Relaxed structures from a DFT study of Co on Cu's site at the intrinsic stacking fault on (111) in Cu (Fm-3m)

They can include metastable forms and reference structures, such as a clean host or a free molecule. Learned potentials proposed many of the starting structures, and made any amorphous part.

A guest at one site (CoCu131, net moment 1.9 μB), relaxed in r2SCAN:
132
Lattice="7.5852 -4.3793 0 0 8.7586 0 0 0 22.7193" pbc="T T T"
Cu 5.057 -2.92 2.059
Cu 7.583 -2.92 2.059
Cu 3.794 -0.732 2.059
Cu 6.321 -0.73 2.059
Co 2.528 1.46 2.059
Cu 5.059 1.46 2.059
Cu 6.321 3.649 2.059
Cu 1.263 3.651 2.059
Cu 3.794 3.651 2.059
Cu 0 5.839 2.059
Cu 2.528 5.839 2.059
Cu 1.263 8.027 2.059
Cu 2.528 -1.458 4.122
Cu 5.058 -1.461 4.125
Cu 1.263 0.729 4.125
Cu 3.794 0.729 4.125
Cu 6.323 0.729 4.125
Cu 0.002 2.919 4.122
Cu 2.528 2.921 4.125
Cu 5.055 2.919 4.122
Cu 7.583 2.919 4.125
Cu 1.264 5.111 4.125
Cu 3.793 5.111 4.125
Cu 6.319 5.108 4.125
Cu 3.792 -2.19 6.188
Cu 6.321 -2.19 6.188
Cu 2.528 -0.001 6.189
Cu 5.058 -0.001 6.189
Cu 1.264 2.19 6.189
Cu 3.793 2.19 6.189
Cu 6.321 2.19 6.188
Cu 0 4.379 6.188
Cu 2.528 4.381 6.189
Cu 5.057 4.379 6.188
Cu 7.584 4.379 6.189
Cu 1.264 6.569 6.188
Cu 5.057 -2.92 8.251
Cu 1.264 -0.73 8.251
Cu 3.793 -0.73 8.251
Cu 6.322 -0.73 8.252
Cu 0 1.46 8.251
Cu 2.528 1.46 8.251
Cu 5.057 1.46 8.251
Cu 1.264 3.65 8.251
Cu 3.793 3.65 8.251
Cu 6.32 3.649 8.252
Cu 0 5.839 8.251
Cu 2.528 5.84 8.252
Cu 6.321 -3.649 10.319
Cu 2.528 -1.459 10.319
Cu 5.057 -1.46 10.319
Cu 1.264 0.73 10.318
Cu 3.793 0.73 10.318
Cu 6.321 0.73 10.319
Cu 0 2.919 10.319
Cu 2.528 2.92 10.318
Cu 5.056 2.919 10.319
Cu 1.264 5.109 10.319
Cu 3.793 5.109 10.319
Cu 0 7.299 10.319
Cu 5.057 -2.92 12.392
Cu 1.264 -0.73 12.392
Cu 3.793 -0.73 12.392
Cu 6.321 -0.73 12.392
Cu 0 1.459 12.392
Cu 2.528 1.46 12.391
Cu 5.057 1.459 12.392
Cu 1.264 3.649 12.392
Cu 3.792 3.649 12.392
Cu 6.321 3.649 12.392
Cu 0 5.839 12.392
Cu 2.528 5.839 12.392
Cu 6.321 -3.649 14.459
Cu 2.528 -1.46 14.459
Cu 5.057 -1.46 14.459
Cu 1.265 0.73 14.459
Cu 3.792 0.73 14.459
Cu 6.321 0.73 14.459
Cu 0 2.919 14.459
Cu 2.528 2.919 14.459
Cu 5.057 2.919 14.459
Cu 1.264 5.109 14.459
Cu 3.793 5.109 14.459
Cu 0 7.299 14.459
Cu 3.793 -2.189 16.522
Cu 6.321 -2.19 16.522
Cu 0 0 16.521
Cu 2.528 0 16.522
Cu 5.057 0 16.521
Cu 1.264 2.19 16.522
Cu 3.793 2.19 16.522
Cu 6.321 2.189 16.522
Cu 0 4.379 16.522
Cu 2.528 4.379 16.521
Cu 5.056 4.379 16.522
Cu 1.264 6.569 16.522
Cu 5.057 -2.92 18.586
Cu 1.264 -0.73 18.586
Cu 3.793 -0.73 18.586
Cu 6.32 -0.73 18.584
Cu 0 1.46 18.586
Cu 2.528 1.46 18.586
Cu 5.057 1.46 18.586
Cu 1.264 3.65 18.586
Cu 3.793 3.65 18.586
Cu 6.322 3.65 18.584
Cu 0 5.839 18.586
Cu 2.528 5.838 18.584
Cu 6.321 -3.649 20.65
Cu 5.057 -1.46 20.65
Cu 7.584 -1.459 20.648
Cu 1.264 0.73 20.648
Cu 3.793 0.73 20.648
Cu 6.321 0.73 20.65
Cu 2.528 2.92 20.648
Cu 5.058 2.92 20.648
Cu 1.264 5.109 20.65
Cu 3.792 5.109 20.65
Cu 0 7.299 20.65
Cu 2.528 7.298 20.648
Cu 6.319 -2.189 22.713
Cu 0.002 0.001 22.715
Cu 2.528 -0.002 22.712
Cu 5.055 0.001 22.715
Cu 7.583 0.001 22.713
Cu 1.263 2.19 22.712
Cu 3.794 2.19 22.712
Cu 6.323 2.191 22.713
Cu 2.528 4.377 22.715
Cu 5.058 4.38 22.713
Cu 1.264 6.567 22.713
Cu 3.793 6.567 22.713

A guest at one site (CoCu131, net moment 1.9 μB), relaxed in r2SCAN:
132
Lattice="7.5852 -4.3793 0 0 8.7586 0 0 0 22.7193" pbc="T T T"
Cu 5.057 -2.92 2.059
Cu 1.264 -0.73 2.059
Cu 3.792 -0.73 2.058
Cu 6.321 -0.73 2.059
Cu 0 1.46 2.059
Cu 2.529 1.46 2.059
Cu 5.057 1.46 2.059
Cu 1.264 3.649 2.058
Cu 3.793 3.65 2.059
Cu 6.321 3.65 2.058
Cu 0 5.839 2.059
Cu 2.529 5.839 2.059
Cu 6.32 -3.649 4.122
Cu 2.529 -1.46 4.122
Cu 5.056 -1.459 4.121
Cu 1.264 0.73 4.121
Cu 3.793 0.73 4.122
Cu 6.321 0.73 4.123
Cu 0 2.92 4.122
Cu 2.529 2.92 4.122
Cu 5.058 2.92 4.121
Cu 1.264 5.108 4.121
Cu 3.793 5.109 4.123
Cu 0 7.298 4.122
Cu 3.792 -2.189 6.186
Cu 6.319 -2.188 6.184
Cu 2.529 -0.001 6.183
Cu 5.056 0 6.186
Cu 1.264 2.191 6.183
Cu 3.795 2.191 6.184
Cu 6.321 2.19 6.186
Cu 0 4.379 6.186
Cu 2.528 4.379 6.186
Cu 5.057 4.38 6.186
Cu 7.584 4.379 6.183
Cu 1.264 6.567 6.184
Cu 5.054 -2.918 8.249
Cu 7.582 -2.918 8.242
Cu 6.318 -0.729 8.249
Cu 2.531 1.462 8.242
Cu 5.059 1.462 8.249
Cu 3.795 3.651 8.249
Cu 0 5.836 8.249
Cu 2.528 5.836 8.249
Cu 1.264 8.025 8.242
Cu 3.79 -0.728 8.252
Cu 1.264 3.646 8.252
Cu 6.324 3.651 8.252
Cu 6.322 -3.647 10.319
Cu 5.055 -1.459 10.318
Cu 7.583 -1.462 10.319
Co 1.264 0.73 10.291
Cu 3.792 0.732 10.319
Cu 6.321 0.73 10.318
Cu 2.53 2.918 10.319
Cu 5.059 2.921 10.318
Cu 1.264 5.107 10.318
Cu 3.793 5.109 10.318
Cu 0.002 7.298 10.319
Cu 2.526 7.298 10.319
Cu 5.058 -2.92 12.391
Cu 1.264 -0.729 12.401
Cu 3.792 -0.729 12.393
Cu 6.321 -0.731 12.391
Cu 0.001 1.459 12.401
Cu 2.527 1.459 12.401
Cu 5.056 1.46 12.391
Cu 1.264 3.648 12.393
Cu 3.792 3.649 12.391
Cu 6.322 3.65 12.393
Cu 0 5.84 12.391
Cu 2.528 5.84 12.391
Cu 2.53 -1.461 14.464
Cu 5.057 -1.46 14.459
Cu 1.264 0.73 14.468
Cu 3.794 0.729 14.464
Cu 6.321 0.73 14.457
Cu 0 2.921 14.464
Cu 2.529 2.921 14.464
Cu 5.056 2.919 14.459
Cu 7.584 2.919 14.464
Cu 1.264 5.11 14.459
Cu 3.793 5.109 14.457
Cu 6.32 5.109 14.464
Cu 3.794 -2.191 16.524
Cu 6.321 -2.19 16.524
Cu 2.529 0 16.526
Cu 5.058 -0.001 16.524
Cu 1.264 2.191 16.526
Cu 3.792 2.189 16.524
Cu 6.319 2.189 16.524
Cu 0 4.381 16.524
Cu 2.528 4.381 16.524
Cu 5.055 4.378 16.524
Cu 7.584 4.379 16.526
Cu 1.264 6.569 16.524
Cu 5.057 -2.92 18.588
Cu 1.264 -0.73 18.588
Cu 3.793 -0.73 18.587
Cu 6.322 -0.73 18.588
Cu 0 1.46 18.588
Cu 2.528 1.46 18.588
Cu 5.056 1.459 18.588
Cu 1.264 3.65 18.587
Cu 3.792 3.649 18.588
Cu 6.321 3.649 18.587
Cu 0 5.84 18.588
Cu 2.529 5.84 18.588
Cu 6.321 -3.65 20.651
Cu 2.528 -1.459 20.651
Cu 5.057 -1.46 20.651
Cu 1.264 0.73 20.65
Cu 3.792 0.73 20.651
Cu 6.321 0.73 20.651
Cu 0 2.919 20.651
Cu 2.528 2.919 20.651
Cu 5.057 2.92 20.651
Cu 1.264 5.109 20.651
Cu 3.793 5.109 20.651
Cu 0 7.299 20.651
Cu 3.792 -2.19 22.714
Cu 6.321 -2.19 22.714
Cu 0 0 22.714
Cu 2.528 0 22.714
Cu 5.057 0 22.714
Cu 1.264 2.189 22.714
Cu 3.792 2.19 22.714
Cu 6.321 2.189 22.714
Cu 0 4.379 22.714
Cu 2.529 4.379 22.714
Cu 5.057 4.379 22.714
Cu 1.264 6.569 22.714

A guest at one site (CoCu131, net moment 1.8 μB), relaxed in r2SCAN:
132
Lattice="7.5852 -4.3793 0 0 8.7586 0 0 0 22.7193" pbc="T T T"
Cu 5.057 -2.92 2.059
Cu 1.264 -0.73 2.059
Cu 3.793 -0.73 2.059
Cu 6.32 -0.729 2.057
Cu 0 1.46 2.059
Cu 2.528 1.46 2.058
Cu 5.057 1.46 2.059
Cu 1.264 3.65 2.059
Cu 3.793 3.65 2.059
Cu 6.322 3.65 2.057
Cu 0 5.839 2.059
Cu 2.528 5.838 2.057
Cu 6.321 -3.649 4.122
Cu 5.057 -1.46 4.122
Cu 7.584 -1.459 4.121
Cu 1.264 0.73 4.121
Cu 3.793 0.73 4.121
Cu 6.321 0.73 4.122
Cu 2.528 2.92 4.121
Cu 5.058 2.92 4.121
Cu 1.264 5.109 4.122
Cu 3.792 5.109 4.122
Cu 0 7.299 4.122
Cu 2.528 7.298 4.121
Cu 6.319 -2.189 6.186
Cu 0.002 0.001 6.188
Cu 2.528 -0.002 6.185
Cu 5.055 0.001 6.188
Cu 7.583 0.001 6.186
Cu 1.263 2.19 6.185
Cu 3.794 2.19 6.185
Cu 6.323 2.191 6.186
Cu 2.528 4.377 6.188
Cu 5.058 4.38 6.186
Cu 1.264 6.567 6.186
Cu 3.793 6.567 6.186
Cu 5.057 -2.92 8.25
Cu 7.583 -2.919 8.25
Cu 3.794 -0.732 8.25
Cu 6.321 -0.73 8.25
Co 2.528 1.46 8.252
Cu 5.059 1.46 8.25
Cu 6.321 3.649 8.25
Cu 1.263 3.651 8.25
Cu 3.794 3.651 8.25
Cu 0 5.839 8.25
Cu 2.528 5.839 8.25
Cu 1.263 8.027 8.25
Cu 2.528 -1.458 10.317
Cu 5.058 -1.461 10.319
Cu 1.262 0.729 10.32
Cu 3.794 0.729 10.32
Cu 6.322 0.729 10.319
Cu 0.001 2.919 10.317
Cu 2.528 2.921 10.32
Cu 5.056 2.919 10.317
Cu 7.584 2.919 10.319
Cu 1.264 5.111 10.319
Cu 3.793 5.111 10.319
Cu 6.32 5.109 10.319
Cu 5.057 -2.92 12.393
Cu 1.264 -0.731 12.394
Cu 3.793 -0.731 12.394
Cu 6.321 -0.73 12.391
Cu -0.001 1.46 12.394
Cu 2.528 1.46 12.394
Cu 5.058 1.46 12.394
Cu 6.321 3.649 12.391
Cu 1.264 3.65 12.394
Cu 3.793 3.65 12.394
Cu 0 5.839 12.393
Cu 2.528 5.839 12.391
Cu 6.321 -3.65 14.46
Cu 2.528 -1.46 14.46
Cu 5.057 -1.46 14.46
Cu 1.264 0.73 14.46
Cu 3.792 0.73 14.46
Cu 6.321 0.73 14.46
Cu -0.001 2.92 14.46
Cu 2.528 2.919 14.46
Cu 5.057 2.92 14.46
Cu 1.264 5.11 14.46
Cu 3.792 5.11 14.46
Cu -0.001 7.299 14.46
Cu 3.793 -2.189 16.523
Cu 6.321 -2.19 16.523
Cu 0 0 16.523
Cu 2.528 0 16.522
Cu 5.057 0 16.523
Cu 1.264 2.19 16.522
Cu 3.793 2.19 16.522
Cu 6.321 2.189 16.523
Cu 0 4.379 16.523
Cu 2.528 4.379 16.523
Cu 5.056 4.379 16.523
Cu 1.264 6.569 16.523
Cu 5.057 -2.92 18.587
Cu 1.264 -0.73 18.587
Cu 3.793 -0.73 18.587
Cu 6.321 -0.73 18.586
Cu 0 1.46 18.587
Cu 2.528 1.46 18.586
Cu 5.057 1.46 18.587
Cu 1.264 3.649 18.587
Cu 3.792 3.649 18.587
Cu 6.321 3.649 18.586
Cu 0 5.839 18.587
Cu 2.528 5.839 18.586
Cu 2.528 -1.46 20.65
Cu 0 2.92 20.65
Cu 5.057 2.92 20.65
Cu 6.321 -3.649 20.65
Cu 5.057 -1.46 20.65
Cu 1.265 0.73 20.65
Cu 3.792 0.73 20.65
Cu 6.321 0.73 20.65
Cu 2.528 2.919 20.65
Cu 1.264 5.109 20.65
Cu 3.793 5.109 20.65
Cu 0 7.299 20.65
Cu 3.793 -2.189 22.714
Cu 6.321 -2.19 22.714
Cu 0 0 22.713
Cu 2.528 0 22.714
Cu 5.056 0 22.713
Cu 1.264 2.19 22.714
Cu 3.793 2.19 22.714
Cu 6.321 2.189 22.714
Cu 0 4.379 22.714
Cu 2.528 4.379 22.713
Cu 5.057 4.379 22.714
Cu 1.264 6.569 22.714

A guest at one site (CoCu131, net moment 1.8 μB), relaxed in r2SCAN:
132
Lattice="7.5852 -4.3793 0 0 8.7586 0 0 0 22.7193" pbc="T T T"
Cu 5.056 -2.919 2.057
Cu 1.265 -0.73 2.057
Cu 3.792 -0.73 2.059
Cu 6.321 -0.73 2.059
Cu 0 1.46 2.057
Cu 2.529 1.46 2.057
Cu 5.057 1.46 2.059
Cu 1.264 3.649 2.059
Cu 3.793 3.649 2.059
Cu 6.32 3.649 2.057
Cu 0 5.838 2.057
Cu 2.528 5.839 2.059
Cu 6.32 -3.649 4.121
Cu 2.527 -1.459 4.124
Cu 5.055 -1.459 4.122
Cu 1.266 0.731 4.121
Cu 3.794 0.731 4.122
Cu 6.321 0.728 4.122
Cu 0 2.917 4.124
Cu 2.53 2.92 4.122
Cu 5.059 2.921 4.124
Cu 1.264 5.107 4.122
Cu 3.791 5.11 4.122
Cu 0 7.297 4.121
Cu 3.793 -2.19 6.187
Cu 6.32 -2.188 6.187
Co 0 0 6.187
Cu 2.53 0 6.187
Cu 5.057 0 6.187
Cu 1.265 2.191 6.187
Cu 3.793 2.19 6.187
Cu 6.32 2.188 6.187
Cu 0 4.379 6.187
Cu 2.528 4.379 6.187
Cu 5.055 4.379 6.187
Cu 1.265 6.567 6.187
Cu 5.058 -2.92 8.25
Cu 2.527 1.459 8.25
Cu 0 5.841 8.25
Cu 1.266 -0.731 8.253
Cu 3.794 -0.731 8.252
Cu 6.321 -0.728 8.252
Cu 0 1.461 8.253
Cu 5.055 1.459 8.252
Cu 3.791 3.648 8.252
Cu 6.32 3.649 8.253
Cu 1.264 3.651 8.252
Cu 2.53 5.838 8.252
Cu 6.32 -3.649 10.32
Cu 2.529 -1.46 10.32
Cu 5.057 -1.46 10.319
Cu 1.265 0.73 10.32
Cu 3.792 0.73 10.319
Cu 6.321 0.73 10.319
Cu 0 2.921 10.32
Cu 2.528 2.919 10.319
Cu 5.056 2.919 10.32
Cu 1.264 5.109 10.319
Cu 3.793 5.109 10.319
Cu 0 7.298 10.32
Cu 5.056 -2.919 12.393
Cu 1.264 -0.73 12.392
Cu 3.793 -0.73 12.393
Cu 6.321 -0.729 12.393
Cu 0 1.46 12.392
Cu 2.529 1.46 12.393
Cu 5.057 1.459 12.393
Cu 1.264 3.65 12.393
Cu 3.792 3.649 12.393
Cu 6.321 3.649 12.392
Cu 0 5.838 12.393
Cu 2.529 5.839 12.393
Cu 6.321 -3.649 14.459
Cu 2.528 -1.46 14.459
Cu 5.057 -1.46 14.46
Cu 1.264 0.73 14.459
Cu 3.793 0.73 14.46
Cu 6.321 0.73 14.46
Cu 0 2.919 14.459
Cu 2.528 2.92 14.46
Cu 5.057 2.92 14.459
Cu 1.264 5.109 14.46
Cu 3.793 5.109 14.46
Cu 0 7.299 14.459
Cu 3.792 -2.19 16.523
Cu 6.321 -2.19 16.523
Cu 0 0 16.522
Cu 2.528 0 16.523
Cu 5.057 0 16.523
Cu 1.264 2.19 16.523
Cu 3.793 2.19 16.523
Cu 6.321 2.19 16.523
Cu 0 4.379 16.523
Cu 2.528 4.379 16.523
Cu 5.057 4.379 16.523
Cu 1.264 6.569 16.523
Cu 5.057 -2.92 18.586
Cu 1.264 -0.73 18.586
Cu 3.793 -0.73 18.586
Cu 6.321 -0.73 18.586
Cu 0 1.459 18.586
Cu 2.528 1.46 18.586
Cu 5.057 1.46 18.586
Cu 1.264 3.649 18.586
Cu 3.793 3.65 18.586
Cu 6.321 3.65 18.586
Cu 0 5.839 18.586
Cu 2.528 5.839 18.586
Cu 2.528 -1.46 20.649
Cu 5.057 -1.46 20.65
Cu 3.793 0.73 20.65
Cu 6.321 0.73 20.65
Cu 0 2.919 20.649
Cu 2.528 2.92 20.65
Cu 5.057 2.92 20.649
Cu 1.264 5.109 20.65
Cu 3.793 5.109 20.65
Cu 6.321 -3.649 20.65
Cu 1.264 0.73 20.65
Cu 0 7.299 20.65
Cu 3.792 -2.189 22.713
Cu 6.321 -2.189 22.714
Cu 0 0 22.714
Cu 2.529 0 22.714
Cu 5.057 0 22.714
Cu 1.264 2.19 22.714
Cu 3.793 2.19 22.713
Cu 6.321 2.189 22.714
Cu 0 4.379 22.713
Cu 2.528 4.379 22.714
Cu 5.057 4.379 22.714
Cu 1.264 6.569 22.714

A guest at one site (CoCu131, net moment 1.8 μB), relaxed in r2SCAN:
132
Lattice="7.5852 -4.3793 0 0 8.7586 0 0 0 22.7193" pbc="T T T"
Cu 5.059 -2.921 2.058
Cu 1.266 -0.731 2.061
Cu 3.794 -0.731 2.061
Cu 6.321 -0.728 2.061
Cu 0 1.461 2.061
Cu 2.527 1.459 2.058
Cu 5.055 1.459 2.061
Cu 3.791 3.648 2.061
Cu 6.32 3.649 2.061
Cu 1.264 3.651 2.061
Cu 0 5.841 2.058
Cu 2.53 5.838 2.061
Cu 6.32 -3.649 4.126
Cu 2.529 -1.46 4.125
Cu 5.057 -1.46 4.124
Cu 1.265 0.73 4.126
Cu 3.792 0.73 4.124
Cu 6.321 0.73 4.124
Cu 0 2.921 4.125
Cu 2.528 2.919 4.124
Cu 5.056 2.919 4.125
Cu 1.264 5.109 4.124
Cu 3.793 5.109 4.124
Cu 0 7.298 4.126
Cu 3.793 -2.19 6.189
Cu 6.321 -2.189 6.188
Cu 0 0 6.188
Cu 2.529 0 6.188
Cu 5.057 0 6.188
Cu 1.264 2.19 6.188
Cu 3.792 2.189 6.189
Cu 6.321 2.189 6.188
Cu 0 4.38 6.189
Cu 2.528 4.379 6.188
Cu 5.057 4.379 6.188
Cu 1.264 6.569 6.188
Cu 5.057 -2.92 8.251
Cu 1.264 -0.73 8.251
Cu 3.792 -0.73 8.251
Cu 6.321 -0.73 8.251
Cu 0 1.46 8.251
Cu 2.528 1.46 8.251
Cu 5.057 1.46 8.251
Cu 1.264 3.649 8.251
Cu 3.793 3.65 8.251
Cu 6.321 3.649 8.251
Cu 0 5.839 8.251
Cu 2.528 5.839 8.251
Cu 6.321 -3.65 10.318
Cu 2.528 -1.46 10.318
Cu 5.057 -1.46 10.318
Cu 1.264 0.73 10.318
Cu 3.793 0.73 10.318
Cu 6.321 0.73 10.318
Cu 0 2.919 10.318
Cu 2.528 2.92 10.318
Cu 5.057 2.92 10.318
Cu 1.264 5.109 10.318
Cu 3.793 5.109 10.318
Cu 0 7.299 10.318
Cu 5.057 -2.92 12.391
Cu 1.264 -0.73 12.391
Cu 3.793 -0.73 12.391
Cu 6.321 -0.73 12.391
Cu 0 1.459 12.391
Cu 2.528 1.46 12.391
Cu 5.057 1.46 12.391
Cu 1.264 3.649 12.391
Cu 3.793 3.649 12.391
Cu 6.321 3.65 12.391
Cu 0 5.839 12.391
Cu 2.528 5.839 12.391
Cu 6.321 -3.649 14.459
Cu 2.528 -1.46 14.458
Cu 5.057 -1.46 14.459
Cu 1.264 0.73 14.459
Cu 3.792 0.73 14.459
Cu 6.321 0.73 14.459
Cu 0 2.919 14.458
Cu 2.528 2.92 14.459
Cu 5.057 2.92 14.458
Cu 1.264 5.109 14.459
Cu 3.793 5.109 14.459
Cu 0 7.299 14.459
Cu 3.792 -2.189 16.521
Cu 6.321 -2.189 16.522
Cu 0 0 16.522
Cu 2.529 0 16.522
Cu 5.057 0 16.522
Cu 1.264 2.19 16.522
Cu 3.793 2.19 16.521
Cu 6.321 2.189 16.522
Cu 0 4.379 16.521
Cu 2.528 4.379 16.522
Cu 5.057 4.379 16.522
Cu 1.264 6.569 16.522
Cu 5.056 -2.919 18.584
Cu 1.265 -0.73 18.584
Cu 3.792 -0.73 18.586
Cu 6.321 -0.73 18.586
Cu 0 1.46 18.584
Cu 2.529 1.46 18.584
Cu 5.057 1.46 18.586
Cu 1.264 3.649 18.586
Cu 3.793 3.649 18.586
Cu 6.32 3.649 18.584
Cu 0 5.838 18.584
Cu 2.528 5.839 18.586
Cu 6.32 -3.649 20.648
Cu 5.055 -1.459 20.649
Cu 1.266 0.731 20.648
Cu 3.794 0.731 20.649
Cu 6.321 0.728 20.649
Cu 2.53 2.92 20.649
Cu 1.264 5.107 20.649
Cu 3.791 5.11 20.649
Cu 0 7.297 20.648
Cu 2.527 -1.459 20.651
Cu 0 2.917 20.651
Cu 5.059 2.921 20.651
Cu 3.793 -2.19 22.714
Cu 6.32 -2.188 22.714
Co 0 0 22.714
Cu 2.53 0 22.714
Cu 5.057 0 22.714
Cu 1.265 2.191 22.714
Cu 3.793 2.19 22.714
Cu 6.32 2.188 22.714
Cu 0 4.379 22.714
Cu 2.528 4.379 22.714
Cu 5.055 4.379 22.714
Cu 1.265 6.567 22.714
